Relaxed point defects in Ba4Ag3Si20 (Pm-3n)

Each is one defect in a periodic cell, named by the atoms that it adds and removes. Nearby atoms may have rearranged, and its site needn't be the most stable one. Unless it was free, the lattice is the bulk crystal's, which may come from another functional.

One Ba vacancy (Ag6Ba7Si40), relaxed in r2SCAN:
53
Lattice="10.5072 0 0 0 10.5072 0 0 0 10.5072" pbc="T T T"
Si 3.151 1.191 0
Si 7.357 1.191 0
Ag 5.254 2.608 0
Ba 2.621 5.254 0
Ba 7.886 5.254 0
Ag 5.254 7.899 0
Si 3.151 9.316 0
Si 7.357 9.316 0
Si 0 3.151 1.191
Si 0 7.357 1.191
Si 1.91 1.91 1.91
Si 8.597 1.91 1.91
Si 1.91 8.597 1.91
Si 8.597 8.597 1.91
Si 5.254 4.043 2.079
Si 5.254 6.464 2.079
Ba 5.254 0 2.621
Ag 0 5.254 2.608
Si 1.191 0 3.151
Si 9.316 0 3.151
Si 3.312 3.312 3.312
Si 7.195 3.312 3.312
Si 3.312 7.195 3.312
Si 7.195 7.195 3.312
Si 2.079 5.254 4.043
Si 8.428 5.254 4.043
Ag 2.608 0 5.254
Ag 7.899 0 5.254
Si 4.043 2.079 5.254
Si 6.464 2.079 5.254
Ba 0 2.621 5.254
Ba 5.254 5.254 5.254
Ba 0 7.886 5.254
Si 4.043 8.428 5.254
Si 6.464 8.428 5.254
Si 2.079 5.254 6.464
Si 8.428 5.254 6.464
Si 3.312 3.312 7.195
Si 7.195 3.312 7.195
Si 3.312 7.195 7.195
Si 7.195 7.195 7.195
Si 1.191 0 7.357
Si 9.316 0 7.357
Ba 5.254 0 7.886
Ag 0 5.254 7.899
Si 5.254 4.043 8.428
Si 5.254 6.464 8.428
Si 1.91 1.91 8.597
Si 8.597 1.91 8.597
Si 1.91 8.597 8.597
Si 8.597 8.597 8.597
Si 0 3.151 9.316
Si 0 7.357 9.316

One Ag vacancy (Ag5Ba8Si40), relaxed in r2SCAN:
53
Lattice="10.5072 0 0 0 10.5072 0 0 0 10.5072" pbc="T T T"
Ba 10.495 0 0
Si 3.169 1.208 0
Si 7.316 1.213 0
Ag 5.24 2.631 0
Ba 2.627 5.254 0
Ba 7.88 5.254 0
Ag 5.24 7.876 0
Si 3.169 9.299 0
Si 7.316 9.294 0
Si 0.007 3.167 1.212
Si 0.007 7.34 1.212
Si 8.569 1.936 1.92
Si 8.569 8.571 1.92
Si 1.922 1.897 1.962
Si 1.922 8.611 1.962
Si 5.247 4.042 2.086
Si 5.247 6.466 2.086
Ag 0.014 5.254 2.623
Ba 5.236 0 2.664
Si 1.157 0 3.219
Si 9.272 0 3.158
Si 7.192 3.334 3.317
Si 7.192 7.173 3.317
Si 3.332 3.292 3.357
Si 3.332 7.216 3.357
Si 2.085 5.254 4.045
Si 8.445 5.254 4.041
Ag 7.88 0 5.254
Si 4.096 2.035 5.254
Si 6.488 2.095 5.254
Ba 0.018 2.589 5.254
Ba 5.266 5.254 5.254
Ba 0.018 7.918 5.254
Si 6.488 8.412 5.254
Si 4.096 8.472 5.254
Si 2.085 5.254 6.462
Si 8.445 5.254 6.466
Si 3.332 3.292 7.15
Si 7.192 3.334 7.19
Si 3.332 7.216 7.15
Si 7.192 7.173 7.19
Si 1.157 0 7.289
Si 9.272 0 7.349
Ba 5.236 0 7.843
Ag 0.014 5.254 7.885
Si 5.247 4.042 8.421
Si 5.247 6.466 8.421
Si 1.922 1.897 8.545
Si 1.922 8.611 8.545
Si 8.569 1.936 8.588
Si 8.569 8.571 8.588
Si 0.007 3.167 9.295
Si 0.007 7.34 9.295

One Si vacancy (Ag6Ba8Si39), relaxed in r2SCAN:
53
Lattice="10.5072 0 0 0 10.5072 0 0 0 10.5072" pbc="T T T"
Si 3.178 1.22 0.027
Si 7.329 1.22 0.027
Ba 2.49 5.031 0.02
Ba 8.017 5.031 0.02
Ag 5.254 7.886 0.015
Si 3.159 9.324 0.011
Si 7.349 9.324 0.011
Ba 0 0.148 0.05
Si 0 7.268 1.164
Si 1.912 8.537 1.918
Si 8.595 8.537 1.918
Si 2.045 1.869 1.998
Si 8.462 1.869 1.998
Si 5.254 4.054 2.081
Si 5.254 6.458 2.064
Ba 5.254 0.061 2.62
Ag 0 5.319 2.763
Si 1.213 10.474 3.158
Si 9.294 10.474 3.158
Si 3.365 3.299 3.35
Si 7.142 3.299 3.35
Si 3.33 7.173 3.317
Si 7.177 7.173 3.317
Si 2.129 5.231 4.06
Si 8.378 5.231 4.06
Ag 2.624 0.005 5.25
Ag 7.883 0.005 5.25
Ba 0 7.916 5.22
Si 4.047 8.436 5.24
Si 6.46 8.436 5.24
Si 4.047 2.086 5.314
Si 6.46 2.086 5.314
Ba 0 2.635 5.266
Ba 5.254 5.262 5.258
Si 2.11 5.282 6.473
Si 8.398 5.282 6.473
Si 3.346 3.351 7.212
Si 7.162 3.351 7.212
Si 3.342 7.213 7.193
Si 7.166 7.213 7.193
Si 1.199 10.494 7.332
Si 9.309 10.494 7.332
Ag 0 5.378 7.775
Ba 5.254 0.006 7.905
Si 5.254 6.484 8.446
Si 1.922 1.921 8.518
Si 8.585 1.921 8.518
Si 5.254 4.084 8.458
Si 1.935 8.594 8.584
Si 8.572 8.594 8.584
Si 0 3.214 8.911
Si 0 7.378 9.269
Ag 5.254 2.636 10.497
